Relaxed structures from a DFT study of these cases:
- atomic B on the Mo(110) surface; 1.8 B atoms/nm²
- subsurface interstitial B under the Mo(110) surface; 1.8 B atoms/nm²
- inward diffusion of B at the Mo(110) surface; 1.8 B atoms/nm²
- outward diffusion of B at the Mo(110) surface; 1.8 B atoms/nm²
- the transition state for diffusion of B into the Mo(110) surface; 1.8 B atoms/nm²

They can include metastable forms, forms that only their symmetry keeps from distorting, and reference structures, such as a clean host or a free molecule. Many lattices were held, and may come from another functional. Learned potentials proposed many of the starting structures, and made any amorphous part.

A slab (1 B and 48 Mo atoms), relaxed in rev-vdW-DF2 with the first 16 atoms held:
49
Lattice="7.7127 0 0 -2.5709 7.2716 0 0 0 24.6" pbc="T T F"
Mo 0 0 5.5
Mo 2.571 0.909 5.5
Mo 5.142 1.818 5.5
Mo 0 2.727 5.5
Mo 2.571 3.636 5.5
Mo 5.142 4.545 5.5
Mo 0 5.454 5.5
Mo 2.571 6.363 5.5
Mo 3.856 0 7.727
Mo 6.427 0.909 7.727
Mo 1.286 1.818 7.727
Mo 3.856 2.727 7.727
Mo -1.286 3.636 7.727
Mo 1.286 4.545 7.727
Mo 3.856 5.454 7.727
Mo -1.286 6.363 7.727
Mo 0 0 9.959
Mo 2.571 0.909 9.96
Mo 5.142 1.818 9.951
Mo 0 2.726 9.96
Mo 2.571 3.635 9.959
Mo 5.141 4.545 9.96
Mo 0 5.454 9.953
Mo 2.571 6.363 9.96
Mo 3.856 0 12.188
Mo 6.428 0.908 12.188
Mo 1.286 1.818 12.18
Mo 3.856 2.727 12.188
Mo -1.285 3.636 12.188
Mo 1.287 4.543 12.184
Mo 3.856 5.454 12.18
Mo -1.287 6.364 12.184
Mo 7.68 0.023 14.385
Mo 2.567 0.902 14.43
Mo 0.004 2.733 14.43
Mo 2.603 3.613 14.385
Mo 5.147 4.55 14.43
Mo 0 5.453 14.41
Mo 2.566 6.357 14.43
Mo 5.142 1.818 14.452
Mo 1.356 4.494 16.55
Mo 6.414 0.918 16.553
Mo 1.286 1.818 16.557
Mo 3.87 2.717 16.552
Mo 3.857 5.454 16.557
Mo -1.356 6.412 16.55
Mo -1.238 3.702 16.656
Mo 1.238 7.205 16.656
B 0.001 5.454 17.82

A slab (1 B and 48 Mo atoms), relaxed in rev-vdW-DF2 with the first 16 atoms held:
49
Lattice="7.7127 0 0 -2.5709 7.2716 0 0 0 24.6" pbc="T T F"
Mo 0 0 5.5
Mo 2.571 0.909 5.5
Mo 5.142 1.818 5.5
Mo 0 2.727 5.5
Mo 2.571 3.636 5.5
Mo 5.142 4.545 5.5
Mo 0 5.454 5.5
Mo 2.571 6.363 5.5
Mo 3.856 0 7.727
Mo 6.427 0.909 7.727
Mo 1.286 1.818 7.727
Mo 3.856 2.727 7.727
Mo -1.286 3.636 7.727
Mo 1.286 4.545 7.727
Mo 3.856 5.454 7.727
Mo -1.286 6.363 7.727
Mo 7.711 -0.001 9.951
Mo 2.571 0.909 9.957
Mo 5.143 1.822 9.96
Mo -0.004 2.733 9.959
Mo 2.574 3.639 9.96
Mo 5.138 4.539 9.963
Mo 0 5.452 9.951
Mo 2.577 6.361 9.959
Mo 6.431 0.918 12.195
Mo 1.276 1.831 12.163
Mo 3.86 2.732 12.197
Mo -1.285 3.639 12.2
Mo 1.293 4.552 12.195
Mo 3.86 5.455 12.2
Mo -1.301 6.341 12.165
Mo 1.301 7.267 12.163
Mo 2.502 0.812 14.276
Mo 7.691 0.022 14.429
Mo 0.029 2.743 14.435
Mo 0.028 5.441 14.428
Mo 2.576 6.396 14.435
Mo 5.142 1.849 14.491
Mo 2.599 3.647 14.491
Mo 5.156 4.564 14.459
B 3.33 1.983 15.828
Mo 3.893 0.001 16.559
Mo 6.427 0.994 16.645
Mo 1.274 1.854 16.559
Mo -1.183 3.696 16.591
Mo 1.365 4.574 16.646
Mo 3.878 5.57 16.591
Mo -1.256 6.405 16.57
Mo 4.158 3.154 17.233

A slab (1 B and 48 Mo atoms), relaxed in rev-vdW-DF2 with the first 16 atoms held:
49
Lattice="7.7127 0 0 -2.5709 7.2716 0 0 0 24.6" pbc="T T F"
Mo 0 0 5.5
Mo 2.571 0.909 5.5
Mo 5.142 1.818 5.5
Mo 0 2.727 5.5
Mo 2.571 3.636 5.5
Mo 5.142 4.545 5.5
Mo 0 5.454 5.5
Mo 2.571 6.363 5.5
Mo 3.856 0 7.727
Mo 6.427 0.909 7.727
Mo 1.286 1.818 7.727
Mo 3.856 2.727 7.727
Mo -1.286 3.636 7.727
Mo 1.286 4.545 7.727
Mo 3.856 5.454 7.727
Mo -1.286 6.363 7.727
Mo 2.547 3.603 9.931
Mo 5.168 4.532 9.926
Mo 2.55 6.383 9.926
Mo 0.003 0.004 9.975
Mo 2.568 0.916 9.985
Mo 5.146 1.821 9.964
Mo 0.007 2.727 9.985
Mo 0.001 5.459 9.964
Mo 3.731 5.277 11.975
Mo 3.891 0.02 12.218
Mo 6.475 0.944 12.242
Mo 1.318 1.864 12.248
Mo 3.891 2.699 12.215
Mo -1.279 3.676 12.218
Mo 1.247 4.568 12.215
Mo -1.269 6.42 12.242
B 4.568 6.46 13.366
Mo 2.705 1.01 14.524
Mo 5.231 1.912 14.526
Mo 0.05 2.888 14.524
Mo 2.629 3.718 14.483
Mo 5.184 4.664 14.486
Mo 0.058 5.569 14.526
Mo 2.668 6.443 14.486
Mo 0.214 0.303 14.843
Mo 3.934 2.858 16.641
Mo 1.383 4.663 16.641
Mo 3.927 5.554 16.649
Mo 3.935 0.126 16.67
Mo 6.452 1.072 16.741
Mo 1.435 2.03 16.741
Mo -1.194 3.753 16.67
Mo -1.141 6.441 16.741

A slab (1 B and 48 Mo atoms), relaxed in rev-vdW-DF2 with the first 16 atoms held:
49
Lattice="7.7127 0 0 -2.5709 7.2716 0 0 0 24.6" pbc="T T F"
Mo 0 0 5.5
Mo 2.571 0.909 5.5
Mo 5.142 1.818 5.5
Mo 0 2.727 5.5
Mo 2.571 3.636 5.5
Mo 5.142 4.545 5.5
Mo 0 5.454 5.5
Mo 2.571 6.363 5.5
Mo 3.856 0 7.727
Mo 6.427 0.909 7.727
Mo 1.286 1.818 7.727
Mo 3.856 2.727 7.727
Mo -1.286 3.636 7.727
Mo 1.286 4.545 7.727
Mo 3.856 5.454 7.727
Mo -1.286 6.363 7.727
Mo 0.034 2.702 9.917
Mo 2.537 6.387 9.917
Mo 7.705 0 9.97
Mo 2.571 0.909 9.972
Mo 5.149 1.817 9.97
Mo 2.568 3.643 9.97
Mo 5.142 4.545 9.998
Mo 0.003 5.447 9.97
Mo 3.8 0.04 12.224
Mo 6.427 0.909 12.221
Mo 1.342 1.778 12.223
Mo 3.873 2.751 12.222
Mo -0.961 3.406 12.214
Mo 1.285 4.545 12.221
B 5.142 4.545 12.221
Mo 3.532 5.683 12.214
Mo -1.302 6.339 12.222
Mo 2.571 0.909 14.482
Mo 5.15 1.821 14.489
Mo 0.035 2.702 14.54
Mo 2.571 3.644 14.489
Mo 5.142 4.545 14.453
Mo 0 5.445 14.489
Mo 2.536 6.387 14.541
Mo 5.134 7.269 14.489
Mo 3.843 0.009 16.624
Mo 6.427 0.909 16.629
Mo 1.298 1.809 16.624
Mo 3.873 2.751 16.6
Mo -1.28 3.632 16.637
Mo 1.285 4.545 16.629
Mo 3.849 5.458 16.636
Mo -1.303 6.339 16.6

A slab (1 B and 48 Mo atoms), relaxed in rev-vdW-DF2 with the first 16 atoms held:
49
Lattice="7.7127 0 0 -2.5709 7.2716 0 0 0 24.6" pbc="T T F"
Mo 0 0 5.5
Mo 2.571 0.909 5.5
Mo 5.142 1.818 5.5
Mo 0 2.727 5.5
Mo 2.571 3.636 5.5
Mo 5.142 4.545 5.5
Mo 0 5.454 5.5
Mo 2.571 6.363 5.5
Mo 3.856 0 7.727
Mo 6.427 0.909 7.727
Mo 1.286 1.818 7.727
Mo 3.856 2.727 7.727
Mo -1.286 3.636 7.727
Mo 1.286 4.545 7.727
Mo 3.856 5.454 7.727
Mo -1.286 6.363 7.727
Mo 0 0 9.953
Mo 2.574 0.908 9.96
Mo 5.141 1.819 9.958
Mo -0.002 2.723 9.962
Mo 2.571 3.636 9.95
Mo 5.144 4.542 9.96
Mo -0.003 5.456 9.954
Mo 2.574 6.366 9.962
Mo 3.864 0.004 12.194
Mo 6.424 0.911 12.204
Mo 1.279 1.815 12.171
Mo 3.87 2.717 12.179
Mo 6.426 3.628 12.194
Mo 1.273 4.554 12.159
Mo 3.857 5.461 12.171
Mo -1.282 6.36 12.197
Mo 2.544 3.655 14.32
Mo 2.582 0.909 14.425
Mo 0.014 2.703 14.432
Mo 5.146 4.534 14.425
Mo 0.017 5.442 14.418
Mo 2.598 6.357 14.432
Mo -2.558 7.263 14.408
Mo 5.104 1.844 14.526
B 3.561 2.935 16.093
Mo 1.406 1.819 16.518
Mo 3.895 5.339 16.518
Mo 6.554 0.819 16.589
Mo -1.212 3.661 16.565
Mo 1.353 4.497 16.579
Mo -1.248 6.336 16.574
Mo 1.286 7.194 16.565
Mo 4.709 2.124 17.626

A slab (1 B and 48 Mo atoms), relaxed in rev-vdW-DF2 with the first 16 atoms held:
49
Lattice="7.7127 0 0 -2.5709 7.2716 0 0 0 24.6" pbc="T T F"
Mo 0 0 5.5
Mo 2.571 0.909 5.5
Mo 5.142 1.818 5.5
Mo 0 2.727 5.5
Mo 2.571 3.636 5.5
Mo 5.142 4.545 5.5
Mo 0 5.454 5.5
Mo 2.571 6.363 5.5
Mo 3.856 0 7.727
Mo 6.427 0.909 7.727
Mo 1.286 1.818 7.727
Mo 3.856 2.727 7.727
Mo -1.286 3.636 7.727
Mo 1.286 4.545 7.727
Mo 3.856 5.454 7.727
Mo -1.286 6.363 7.727
Mo 2.552 3.625 9.948
Mo 5.148 4.536 9.938
Mo 2.562 6.379 9.944
Mo 7.708 0.005 9.967
Mo 2.571 0.919 9.965
Mo 5.143 1.824 9.966
Mo -0.002 2.725 9.968
Mo 0.001 5.461 9.952
Mo 3.805 5.36 12.064
Mo 3.86 0.005 12.191
Mo 6.464 0.91 12.223
Mo 1.31 1.833 12.216
Mo 3.882 2.714 12.215
Mo -1.278 3.666 12.194
Mo 1.284 4.553 12.173
Mo -1.278 6.37 12.187
B 4.752 6.671 13.573
Mo 2.622 6.358 14.349
Mo 5.131 1.887 14.419
Mo 0.049 2.834 14.374
Mo 2.56 0.923 14.492
Mo 2.618 3.662 14.458
Mo 5.165 4.704 14.493
Mo 0.038 5.496 14.488
Mo 7.252 0.459 15.511
Mo 4.136 0.081 16.573
Mo 3.992 2.728 16.624
Mo -1.204 3.425 16.605
Mo 1.408 4.562 16.551
Mo 1.488 1.786 16.659
Mo 3.996 5.412 16.703
Mo -1.033 6.256 16.688
Mo 6.288 1.053 17.643

A slab (1 B and 48 Mo atoms), relaxed in rev-vdW-DF2 with the first 16 atoms held:
49
Lattice="7.7127 0 0 -2.5709 7.2716 0 0 0 24.6" pbc="T T F"
Mo 0 0 5.5
Mo 2.571 0.909 5.5
Mo 5.142 1.818 5.5
Mo 0 2.727 5.5
Mo 2.571 3.636 5.5
Mo 5.142 4.545 5.5
Mo 0 5.454 5.5
Mo 2.571 6.363 5.5
Mo 3.856 0 7.727
Mo 6.427 0.909 7.727
Mo 1.286 1.818 7.727
Mo 3.856 2.727 7.727
Mo -1.286 3.636 7.727
Mo 1.286 4.545 7.727
Mo 3.856 5.454 7.727
Mo -1.286 6.363 7.727
Mo 2.574 3.634 9.95
Mo -0.002 5.455 9.949
Mo 7.707 0.004 9.96
Mo 2.573 0.909 9.96
Mo 5.149 1.813 9.973
Mo -0.002 2.727 9.952
Mo 5.143 4.543 9.96
Mo 2.57 6.365 9.952
Mo 1.306 4.53 12.135
Mo 6.433 0.905 12.194
Mo 1.281 1.817 12.175
Mo 3.856 2.727 12.203
Mo -1.287 3.646 12.173
Mo 3.856 5.458 12.175
Mo -1.291 6.367 12.213
Mo 1.276 7.27 12.174
Mo 0.031 2.771 14.339
Mo 2.54 6.319 14.339
Mo 5.094 1.852 14.389
Mo 0.189 5.32 14.418
B -1.561 6.558 14.4
Mo 2.506 0.88 14.455
Mo 2.609 3.609 14.457
Mo 5.148 4.616 14.455
Mo 7.151 0.397 15.292
Mo 4.019 0.049 16.541
Mo 6.435 3.466 16.541
Mo 1.324 1.811 16.623
Mo 3.913 2.687 16.617
Mo 1.349 4.499 16.606
Mo 3.876 5.42 16.623
Mo -1.133 6.255 16.586
Mo 6.289 1.006 17.47
